Relaxed structures from a DFT study of interstitial Co in SiC (P63mc)

They can include metastable forms and reference structures, such as a clean host or a free molecule. Learned potentials proposed many of the starting structures, and made any amorphous part.

A periodic cell (C200CoSi200, charge +1, net moment 2 μB), relaxed in HSE06:
401
Lattice="15.3638 0 0 -7.6819 13.3055 0 0 0 20.1123" pbc="T T T"
C 3.073 5.239 1.847
C -0.072 10.686 1.847
C 6.218 10.686 1.847
C 0.009 0.008 1.879
C 3.073 0 1.88
C 6.136 0.008 1.879
C 9.215 0.002 1.886
C 12.294 0.003 1.886
C 1.534 2.65 1.879
C 4.611 2.65 1.879
C -1.536 2.661 1.884
C 7.681 2.661 1.884
C 10.754 2.662 1.885
C -3.073 5.322 1.885
C -0.001 5.319 1.886
C 6.146 5.319 1.886
C 9.218 5.322 1.885
C -4.609 7.984 1.884
C -1.54 7.985 1.886
C 1.528 7.979 1.893
C 4.617 7.979 1.892
C 7.685 7.985 1.886
C -6.134 10.649 1.879
C -3.085 10.649 1.879
C 3.073 10.654 1.892
Si 0 1.774 2.512
Si 3.073 1.769 2.512
Si 6.145 1.774 2.512
Si 9.218 1.779 2.514
Si 12.291 1.779 2.514
Si -1.541 4.433 2.514
Si 1.519 4.406 2.513
Si 4.626 4.406 2.513
Si 7.686 4.433 2.514
Si 10.754 4.436 2.514
Si 3.072 6.937 2.453
Si -3.077 7.094 2.514
Si -0.013 7.089 2.52
Si 6.158 7.089 2.52
Si 9.222 7.094 2.514
Si -4.609 9.758 2.512
Si -1.57 9.758 2.513
Si 1.398 9.837 2.453
Si 4.747 9.837 2.453
Si 7.716 9.758 2.513
Si -6.141 12.421 2.513
Si -3.078 12.421 2.513
Si -0.017 12.448 2.513
Si 3.073 12.433 2.52
Si 6.162 12.448 2.513
Co 3.073 8.871 3.324
C 0 1.774 4.405
C 3.073 1.773 4.404
C 6.145 1.774 4.405
C 9.217 1.777 4.406
C 12.291 1.777 4.406
C -1.539 4.434 4.406
C 1.535 4.43 4.404
C 4.61 4.43 4.404
C 7.684 4.434 4.406
C 10.754 4.436 4.406
C -3.076 7.096 4.406
C -0.013 7.089 4.41
C 3.073 7.062 4.424
C 6.158 7.089 4.41
C 9.221 7.096 4.406
C -4.609 9.758 4.405
C -1.542 9.759 4.404
C 1.506 9.775 4.424
C 4.639 9.775 4.424
C 7.687 9.759 4.404
C -6.145 12.419 4.404
C -3.074 12.419 4.404
C -0.004 12.422 4.404
C 3.073 12.434 4.41
C 6.149 12.422 4.404
Si 0.005 0.003 5.03
Si 3.073 0 5.029
Si 6.14 0.003 5.03
Si 9.212 0.009 5.032
Si 12.297 0.009 5.032
Si -1.536 2.661 5.029
Si 1.536 2.656 5.03
Si 4.609 2.655 5.03
Si 7.681 2.661 5.029
Si 10.754 2.663 5.029
Si -0.005 5.313 5.032
Si 3.073 5.3 5.039
Si 6.15 5.313 5.032
Si 9.22 5.322 5.029
Si 12.289 5.322 5.029
Si -4.609 7.984 5.029
Si -1.547 7.985 5.032
Si 7.692 7.985 5.032
Si -6.141 10.648 5.03
Si -3.078 10.648 5.03
Si -0.02 10.656 5.039
Si 6.165 10.656 5.039
Si 1.495 7.96 5.067
Si 4.65 7.96 5.067
Si 3.073 10.693 5.067
C 0.001 0.001 6.914
C 3.073 0 6.914
C 6.144 0.001 6.914
C 9.217 0.001 6.915
C 12.292 0.001 6.915
C -1.536 2.661 6.914
C 1.536 2.66 6.914
C 4.609 2.66 6.914
C 7.682 2.661 6.914
C 10.754 2.662 6.914
C -3.073 5.323 6.914
C 0 5.321 6.915
C 3.073 5.318 6.918
C 6.145 5.321 6.915
C 9.218 5.323 6.914
C -4.609 7.984 6.914
C -1.538 7.985 6.915
C 1.534 7.982 6.93
C 4.612 7.982 6.93
C 7.683 7.985 6.915
C -6.145 10.645 6.914
C -3.074 10.645 6.914
C -0.004 10.647 6.918
C 3.073 10.648 6.93
C 6.149 10.647 6.918
Si 1.537 0.887 7.545
Si 4.608 0.887 7.545
Si 7.68 0.889 7.546
Si 10.754 0.889 7.545
Si 13.829 0.889 7.546
Si -0.001 3.546 7.546
Si 3.073 3.543 7.548
Si 6.146 3.546 7.546
Si 9.218 3.549 7.544
Si 12.291 3.549 7.544
Si -1.538 6.209 7.545
Si 7.683 6.209 7.545
Si 10.754 6.209 7.544
Si -3.075 8.871 7.546
Si 9.22 8.871 7.546
Si -4.609 11.533 7.545
Si -1.542 11.535 7.548
Si 7.687 11.535 7.548
Si 1.535 6.201 7.553
Si 4.61 6.201 7.553
Si -0.008 8.874 7.553
Si 3.073 8.871 7.554
Si 6.153 8.874 7.553
Si 1.53 11.537 7.553
Si 4.615 11.537 7.553
C 1.536 0.887 9.435
C 4.609 0.887 9.435
C 7.681 0.888 9.435
C 10.754 0.887 9.435
C 13.828 0.888 9.435
C 0 3.548 9.435
C 3.073 3.547 9.437
C 6.145 3.548 9.435
C 9.218 3.548 9.434
C 12.291 3.548 9.434
C -1.536 6.21 9.435
C 1.536 6.208 9.439
C 4.609 6.208 9.439
C 7.682 6.21 9.435
C 10.754 6.21 9.434
C -3.073 8.871 9.435
C -0.001 8.871 9.439
C 3.073 8.871 9.439
C 6.147 8.871 9.439
C 9.218 8.871 9.435
C -4.609 11.532 9.435
C -1.538 11.532 9.437
C 1.535 11.532 9.439
C 4.61 11.532 9.439
C 7.683 11.532 9.437
Si 0 0.001 10.058
Si 3.073 0 10.057
Si 6.145 0.001 10.058
Si 9.218 0.002 10.059
Si 12.291 0.002 10.059
Si -1.537 2.662 10.057
Si 1.536 2.661 10.058
Si 4.609 2.661 10.058
Si 7.682 2.662 10.057
Si 10.754 2.662 10.057
Si -3.073 5.322 10.057
Si -0.002 5.321 10.059
Si 3.073 5.32 10.06
Si 6.147 5.321 10.059
Si 9.219 5.322 10.057
Si -4.609 7.983 10.057
Si -1.538 7.983 10.059
Si 1.535 7.983 10.06
Si 4.61 7.983 10.06
Si 7.684 7.983 10.059
Si -6.145 10.645 10.058
Si -3.074 10.645 10.058
Si -0.002 10.646 10.06
Si 3.073 10.646 10.06
Si 6.147 10.646 10.06
C 0 0.001 11.942
C 3.073 0 11.941
C 6.146 0.001 11.942
C 9.218 0.001 11.943
C 12.291 0.001 11.943
C -1.537 2.662 11.942
C 1.536 2.662 11.942
C 4.609 2.662 11.942
C 7.682 2.662 11.942
C 10.754 2.662 11.942
C -3.073 5.322 11.942
C -0.001 5.322 11.943
C 3.073 5.322 11.944
C 6.146 5.322 11.943
C 9.218 5.322 11.942
C -4.609 7.983 11.942
C -1.537 7.983 11.943
C 1.536 7.984 11.944
C 4.609 7.984 11.944
C 7.682 7.983 11.943
C -6.146 10.644 11.942
C -3.073 10.644 11.942
C 0 10.645 11.944
C 3.073 10.645 11.944
C 6.146 10.645 11.944
Si -0.001 1.775 12.569
Si 3.073 1.774 12.569
Si 6.146 1.775 12.569
Si 9.218 1.775 12.571
Si 12.291 1.775 12.571
Si -1.537 4.435 12.571
Si 1.536 4.435 12.571
Si 4.609 4.435 12.571
Si 7.682 4.435 12.571
Si 10.754 4.436 12.57
Si -3.073 7.096 12.571
Si -0.001 7.096 12.571
Si 3.073 7.096 12.571
Si 6.146 7.096 12.571
Si 9.219 7.096 12.571
Si -4.609 9.757 12.569
Si -1.537 9.757 12.571
Si 1.536 9.758 12.571
Si 4.609 9.758 12.571
Si 7.682 9.757 12.571
Si -6.146 12.419 12.569
Si -3.073 12.419 12.569
Si 0 12.419 12.571
Si 3.073 12.42 12.571
Si 6.145 12.419 12.571
C -0.001 1.775 14.459
C 3.073 1.775 14.46
C 6.146 1.775 14.459
C 9.218 1.775 14.462
C 12.291 1.775 14.462
C -1.537 4.436 14.462
C 1.536 4.436 14.462
C 4.609 4.436 14.462
C 7.682 4.436 14.462
C 10.754 4.436 14.462
C -3.073 7.096 14.462
C 0 7.097 14.463
C 3.073 7.097 14.463
C 6.145 7.097 14.463
C 9.218 7.096 14.462
C -4.609 9.757 14.46
C -1.537 9.757 14.462
C 1.536 9.758 14.463
C 4.609 9.758 14.463
C 7.682 9.757 14.462
C -6.146 12.419 14.46
C -3.073 12.419 14.46
C 0 12.419 14.462
C 3.073 12.419 14.463
C 6.145 12.419 14.462
Si 0 0.002 15.078
Si 3.073 0 15.078
Si 6.145 0.002 15.078
Si 9.218 0.001 15.081
Si 12.291 0.001 15.081
Si -1.537 2.662 15.081
Si 1.535 2.661 15.078
Si 4.61 2.661 15.078
Si 7.682 2.662 15.081
Si 10.754 2.662 15.082
Si -3.073 5.322 15.082
Si -0.001 5.322 15.081
Si 3.073 5.322 15.081
Si 6.146 5.322 15.081
Si 9.218 5.322 15.082
Si -4.609 7.983 15.081
Si -1.537 7.983 15.081
Si 1.536 7.984 15.081
Si 4.609 7.984 15.081
Si 7.682 7.983 15.081
Si -6.145 10.644 15.078
Si -3.074 10.644 15.078
Si -0.001 10.645 15.081
Si 3.073 10.645 15.081
Si 6.146 10.645 15.081
C 0 0.002 16.964
C 3.073 0 16.965
C 6.145 0.002 16.964
C 9.218 0.001 16.969
C 12.291 0.001 16.969
C -1.537 2.662 16.969
C 1.534 2.66 16.964
C 4.611 2.66 16.964
C 7.682 2.662 16.969
C 10.754 2.662 16.97
C -3.073 5.322 16.97
C -0.001 5.322 16.969
C 3.073 5.321 16.969
C 6.146 5.322 16.969
C 9.218 5.322 16.97
C -4.609 7.983 16.969
C -1.537 7.983 16.969
C 1.536 7.984 16.97
C 4.609 7.984 16.97
C 7.682 7.983 16.969
C -6.144 10.644 16.964
C -3.075 10.644 16.964
C -0.001 10.645 16.969
C 3.073 10.645 16.97
C 6.146 10.645 16.969
Si 1.537 0.887 17.591
Si 4.608 0.887 17.591
Si 7.681 0.888 17.594
Si 10.754 0.888 17.596
Si 13.828 0.888 17.594
Si 0 3.548 17.594
Si 3.073 3.542 17.585
Si 6.146 3.548 17.594
Si 9.218 3.549 17.596
Si 12.291 3.549 17.596
Si -1.537 6.209 17.596
Si 1.535 6.209 17.593
Si 4.61 6.209 17.593
Si 7.683 6.209 17.596
Si 10.754 6.209 17.596
Si -3.074 8.871 17.594
Si -0.002 8.87 17.593
Si 3.073 8.871 17.594
Si 6.147 8.87 17.593
Si 9.219 8.871 17.594
Si -4.609 11.532 17.591
Si -1.542 11.535 17.585
Si 1.536 11.534 17.593
Si 4.609 11.534 17.593
Si 7.687 11.535 17.585
C 1.537 0.887 19.483
C 4.608 0.887 19.483
C 7.681 0.887 19.488
C 10.754 0.887 19.49
C 13.828 0.887 19.488
C 0 3.548 19.488
C 3.073 3.535 19.474
C 6.145 3.548 19.488
C 9.218 3.548 19.49
C 12.291 3.548 19.49
C -1.536 6.21 19.49
C 1.536 6.208 19.49
C 4.609 6.208 19.49
C 7.681 6.21 19.49
C 10.754 6.21 19.49
C -3.073 8.871 19.488
C -0.002 8.872 19.49
C 3.073 8.871 19.492
C 6.147 8.872 19.49
C 9.218 8.871 19.488
C -4.609 11.533 19.483
C -1.548 11.539 19.474
C 1.534 11.532 19.49
C 4.611 11.532 19.49
C 7.693 11.539 19.474
Si 0.003 0.004 20.103
Si 3.073 0 20.105
Si 6.142 0.004 20.103
Si 9.217 0.004 20.108
Si 12.292 0.004 20.108
Si -1.537 2.662 20.108
Si 1.535 2.656 20.103
Si 4.61 2.656 20.103
Si 7.682 2.662 20.108
Si 10.754 2.663 20.109
Si -3.074 5.322 20.109
Si -0.003 5.32 20.108
Si 3.073 5.301 20.074
Si 6.148 5.32 20.108
Si 9.219 5.322 20.109
Si -4.609 7.983 20.108
Si -1.54 7.983 20.108
Si 1.536 7.984 20.103
Si 4.609 7.984 20.103
Si 7.685 7.983 20.108
Si -6.141 10.646 20.103
Si -3.078 10.646 20.103
Si 3.073 10.644 20.103
Si -0.019 10.656 20.074
Si 6.164 10.656 20.074

A periodic cell (C200CoSi200, charge -1), relaxed in HSE06:
401
Lattice="15.3638 0 0 -7.6819 13.3055 0 0 0 20.1123" pbc="T T T"
Si 6.148 0 0.005
Si 9.218 0.001 0.001
Si 12.288 0 0.005
Si -1.528 2.657 0.002
Si 4.601 2.656 0.002
Si 7.68 2.661 -0.001
Si 10.756 2.661 -0.001
Si -3.072 5.321 -0.001
Si -0.002 5.325 0.005
Si 3.074 5.325 0.005
Si 6.144 5.321 -0.001
Si 9.218 5.322 -0.001
Si -4.61 7.985 -0.001
Si -1.537 7.983 0.001
Si 1.536 7.983 0.002
Si 4.61 7.983 0.001
Si 7.682 7.985 -0.001
Si -3.072 10.642 0.005
Si -0.001 10.645 0.002
Si 3.073 10.645 0.002
Si 6.144 10.642 0.005
Si -6.146 10.654 0.002
Co 1.536 0.887 1.274
C 9.218 0 1.887
C 4.626 2.671 1.884
C 7.685 2.661 1.886
C 10.751 2.662 1.886
C 13.811 2.671 1.884
C 1.536 2.768 1.927
C -3.075 5.325 1.886
C -0.005 5.34 1.89
C 3.077 5.34 1.89
C 6.147 5.325 1.886
C 9.218 5.322 1.886
C -4.608 7.981 1.886
C -1.536 7.984 1.887
C 1.536 7.987 1.888
C 4.609 7.984 1.887
C 7.68 7.981 1.886
C -3.06 10.632 1.89
C 0.003 10.643 1.888
C 3.07 10.643 1.888
C 6.132 10.632 1.89
C 9.218 10.625 1.884
C -4.517 13.253 1.927
C -1.519 13.301 1.89
C 4.591 13.301 1.89
C 7.589 13.252 1.927
Si -0.034 1.794 2.544
Si 3.106 1.794 2.544
Si 6.149 1.77 2.513
Si 9.218 1.774 2.513
Si 12.287 1.77 2.513
Si -1.535 4.441 2.513
Si 4.607 4.441 2.513
Si 7.681 4.435 2.512
Si 10.755 4.435 2.512
Si 1.536 4.457 2.522
Si -3.073 7.097 2.513
Si -0.003 7.102 2.515
Si 3.075 7.102 2.515
Si 6.145 7.097 2.513
Si 9.218 7.097 2.512
Si -4.604 9.757 2.513
Si -1.533 9.753 2.515
Si 1.536 9.757 2.515
Si 4.606 9.753 2.515
Si 7.676 9.757 2.513
Si -6.146 12.38 2.544
Si -3.055 12.408 2.522
Si 0.006 12.418 2.515
Si 3.067 12.418 2.515
Si 6.127 12.408 2.522
C -0.004 1.776 4.426
C 3.076 1.776 4.426
C 6.146 1.773 4.409
C 9.218 1.774 4.407
C 12.29 1.773 4.409
C -1.536 4.437 4.409
C 4.608 4.437 4.409
C 7.682 4.435 4.406
C 10.755 4.435 4.406
C 1.536 4.454 4.418
C -3.073 7.097 4.407
C -0.001 7.1 4.409
C 3.073 7.1 4.409
C 6.145 7.097 4.407
C 9.218 7.097 4.406
C -4.608 9.758 4.409
C -1.533 9.755 4.409
C 1.536 9.758 4.409
C 4.606 9.755 4.409
C 7.68 9.758 4.409
C -6.146 12.414 4.426
C -3.057 12.409 4.418
C 0.004 12.417 4.409
C 3.069 12.417 4.409
C 6.129 12.409 4.418
Si 9.218 -0.001 5.028
Si -1.538 2.662 5.033
Si 1.536 2.67 5.021
Si 4.61 2.662 5.033
Si 7.681 2.66 5.026
Si 10.755 2.66 5.026
Si -3.072 5.322 5.026
Si 0 5.327 5.03
Si 3.072 5.327 5.03
Si 6.144 5.322 5.026
Si 9.218 5.322 5.025
Si -4.609 7.984 5.026
Si -1.536 7.984 5.028
Si 1.536 7.984 5.028
Si 4.608 7.984 5.028
Si 7.681 7.984 5.026
Si -6.146 10.643 5.033
Si -3.069 10.643 5.03
Si 0.001 10.644 5.028
Si 3.072 10.644 5.028
Si 6.141 10.643 5.03
Si -4.602 13.301 5.021
Si -1.533 13.303 5.03
Si 4.606 13.303 5.03
Si 7.674 13.301 5.021
C 3.075 -0.001 6.915
C 6.148 0.001 6.918
C 9.218 0.001 6.916
C 12.288 0.001 6.918
C 15.361 -0.001 6.915
C 1.536 2.664 6.915
C 4.612 2.663 6.919
C 7.682 2.662 6.915
C 10.754 2.662 6.915
C 13.824 2.663 6.919
C -3.074 5.323 6.914
C -0.002 5.324 6.918
C 3.075 5.324 6.918
C 6.146 5.323 6.915
C 9.218 5.322 6.914
C -4.61 7.983 6.915
C -1.537 7.983 6.916
C 1.536 7.984 6.916
C 4.61 7.983 6.916
C 7.682 7.983 6.915
C -3.072 10.642 6.918
C 0 10.644 6.916
C 3.072 10.644 6.916
C 6.145 10.642 6.918
C 9.218 10.641 6.919
Si 1.536 0.887 7.536
Si 4.609 0.887 7.542
Si 7.682 0.888 7.543
Si 10.754 0.888 7.543
Si 13.827 0.887 7.542
Si 0 3.549 7.542
Si 3.072 3.549 7.542
Si 6.146 3.549 7.543
Si 9.218 3.549 7.541
Si 12.29 3.549 7.543
Si -1.538 6.21 7.543
Si 1.536 6.209 7.543
Si 4.61 6.21 7.543
Si 7.682 6.209 7.541
Si 10.754 6.209 7.541
Si -3.073 8.87 7.543
Si -0.001 8.87 7.542
Si 3.073 8.87 7.543
Si 6.146 8.87 7.543
Si 9.218 8.869 7.543
Si -4.609 11.532 7.542
Si -1.537 11.532 7.543
Si 1.536 11.532 7.543
Si 4.609 11.532 7.543
Si 7.681 11.532 7.542
C 1.536 0.887 9.431
C 4.61 0.888 9.435
C 7.683 0.888 9.436
C 10.754 0.888 9.436
C 13.826 0.888 9.435
C -0.001 3.549 9.435
C 3.073 3.549 9.435
C 6.147 3.549 9.435
C 9.218 3.549 9.434
C 12.289 3.549 9.435
C -1.538 6.21 9.436
C 1.536 6.21 9.435
C 4.61 6.21 9.436
C 7.682 6.209 9.434
C 10.754 6.209 9.434
C -3.073 8.869 9.436
C 0 8.87 9.435
C 3.073 8.87 9.435
C 6.146 8.869 9.436
C 9.218 8.869 9.435
C -4.609 11.531 9.435
C -1.536 11.531 9.435
C 1.536 11.532 9.435
C 4.609 11.531 9.435
C 7.682 11.531 9.435
Si 0 0 10.052
Si 3.072 0 10.052
Si 6.146 0.001 10.054
Si 9.218 0.001 10.056
Si 12.29 0.001 10.054
Si -1.537 2.662 10.054
Si 1.536 2.661 10.052
Si 4.61 2.662 10.054
Si 7.682 2.662 10.056
Si 10.754 2.662 10.056
Si -3.074 5.323 10.056
Si -0.001 5.323 10.054
Si 3.073 5.323 10.054
Si 6.146 5.323 10.056
Si 9.218 5.322 10.055
Si -4.61 7.983 10.056
Si -1.537 7.983 10.056
Si 1.536 7.983 10.055
Si 4.609 7.983 10.056
Si 7.682 7.983 10.056
Si -6.146 10.644 10.054
Si -3.073 10.644 10.054
Si 0 10.645 10.055
Si 3.073 10.645 10.055
Si 6.146 10.644 10.054
C -0.001 0 11.937
C 3.073 0 11.937
C 6.147 0 11.939
C 9.218 0 11.941
C 12.29 0 11.939
C -1.538 2.662 11.939
C 1.536 2.662 11.937
C 4.61 2.662 11.939
C 7.682 2.662 11.942
C 10.754 2.662 11.942
C -3.074 5.323 11.942
C -0.001 5.323 11.939
C 3.073 5.323 11.939
C 6.146 5.323 11.942
C 9.218 5.322 11.942
C -4.609 7.983 11.942
C -1.537 7.983 11.941
C 1.536 7.984 11.941
C 4.609 7.983 11.941
C 7.682 7.983 11.942
C -6.146 10.643 11.939
C -3.072 10.643 11.939
C 0 10.644 11.941
C 3.072 10.644 11.941
C 6.145 10.643 11.939
Si -0.001 1.774 12.566
Si 3.073 1.774 12.566
Si 6.146 1.774 12.569
Si 9.218 1.774 12.571
Si 12.291 1.774 12.569
Si -1.537 4.436 12.569
Si 1.536 4.437 12.566
Si 4.609 4.436 12.569
Si 7.682 4.435 12.571
Si 10.754 4.435 12.571
Si -3.073 7.096 12.571
Si 0 7.097 12.57
Si 3.073 7.097 12.57
Si 6.145 7.096 12.571
Si 9.218 7.096 12.571
Si -4.609 9.757 12.569
Si -1.536 9.757 12.57
Si 1.536 9.758 12.571
Si 4.609 9.757 12.57
Si 7.681 9.757 12.569
Si -6.146 12.418 12.566
Si -3.072 12.418 12.566
Si 0 12.418 12.57
Si 3.072 12.418 12.57
Si 6.144 12.418 12.566
C -0.001 1.775 14.454
C 3.073 1.775 14.454
C 6.146 1.774 14.459
C 9.218 1.774 14.462
C 12.29 1.774 14.459
C -1.537 4.436 14.459
C 1.536 4.439 14.453
C 4.609 4.436 14.459
C 7.682 4.435 14.462
C 10.754 4.435 14.462
C -3.073 7.097 14.462
C 0 7.098 14.46
C 3.073 7.098 14.46
C 6.145 7.097 14.462
C 9.218 7.096 14.462
C -4.609 9.757 14.459
C -1.536 9.757 14.46
C 1.536 9.758 14.462
C 4.608 9.757 14.46
C 7.681 9.757 14.459
C -6.146 12.418 14.454
C -3.069 12.417 14.453
C 0.001 12.418 14.46
C 3.072 12.418 14.46
C 6.142 12.417 14.453
Si 6.146 -0.001 15.082
Si 9.218 0 15.084
Si 12.29 -0.001 15.082
Si -1.536 2.661 15.08
Si 1.536 2.665 15.074
Si 4.608 2.661 15.08
Si 7.681 2.661 15.084
Si 10.755 2.661 15.084
Si -3.072 5.322 15.084
Si 0.001 5.323 15.082
Si 3.072 5.323 15.082
Si 6.145 5.322 15.084
Si 9.218 5.322 15.085
Si -4.609 7.984 15.084
Si -1.536 7.984 15.084
Si 1.536 7.984 15.085
Si 4.608 7.984 15.084
Si 7.681 7.984 15.084
Si -6.146 10.645 15.08
Si -3.072 10.645 15.082
Si 0 10.645 15.084
Si 3.073 10.645 15.085
Si 6.144 10.645 15.082
Si -4.606 13.304 15.074
Si 7.678 13.304 15.074
C 1.536 2.667 16.948
C -4.604 13.303 16.948
C 7.677 13.303 16.948
C 6.147 -0.001 16.965
C 9.218 0 16.969
C 12.289 -0.001 16.965
C -1.538 2.662 16.962
C 4.61 2.662 16.962
C 7.682 2.661 16.969
C 10.755 2.661 16.969
C -3.073 5.322 16.969
C 0 5.324 16.965
C 3.073 5.324 16.965
C 6.145 5.322 16.969
C 9.218 5.322 16.969
C -4.609 7.984 16.969
C -1.536 7.984 16.969
C 1.536 7.984 16.97
C 4.609 7.984 16.969
C 7.682 7.984 16.969
C -6.146 10.643 16.962
C -3.072 10.644 16.965
C 0 10.644 16.97
C 3.072 10.644 16.97
C 6.144 10.644 16.965
Si 1.536 0.887 17.574
Si 4.608 0.888 17.592
Si 7.681 0.886 17.599
Si 10.755 0.886 17.599
Si 13.828 0.888 17.592
Si 0 3.547 17.592
Si 3.072 3.547 17.592
Si 6.143 3.547 17.6
Si 9.218 3.548 17.6
Si 12.293 3.547 17.6
Si -1.536 6.209 17.599
Si 1.536 6.208 17.599
Si 4.608 6.209 17.599
Si 7.681 6.21 17.6
Si 10.755 6.21 17.6
Si -3.073 8.872 17.599
Si 0 8.871 17.6
Si 3.073 8.871 17.6
Si 6.145 8.872 17.599
Si 9.218 8.873 17.6
Si -4.61 11.533 17.592
Si -1.538 11.532 17.599
Si 1.536 11.532 17.6
Si 4.61 11.532 17.599
Si 7.683 11.533 17.592
C 1.536 0.887 19.381
C 4.624 0.89 19.479
C 7.684 0.887 19.49
C 10.752 0.887 19.49
C 13.812 0.89 19.479
C 6.144 3.548 19.49
C 9.218 3.548 19.49
C 12.292 3.548 19.49
C -0.01 3.56 19.48
C 3.083 3.56 19.48
C -1.537 6.212 19.49
C 1.536 6.211 19.491
C 4.61 6.212 19.49
C 7.682 6.209 19.49
C 10.754 6.209 19.49
C -3.071 8.868 19.49
C 0 8.871 19.491
C 3.072 8.871 19.491
C 6.144 8.868 19.49
C 9.218 8.872 19.49
C -4.604 11.517 19.479
C -1.536 11.531 19.491
C 1.536 11.531 19.491
C 4.608 11.531 19.491
C 7.677 11.517 19.479
Si 1.536 2.696 20.088
Si -4.579 13.288 20.088
Si 7.651 13.288 20.088
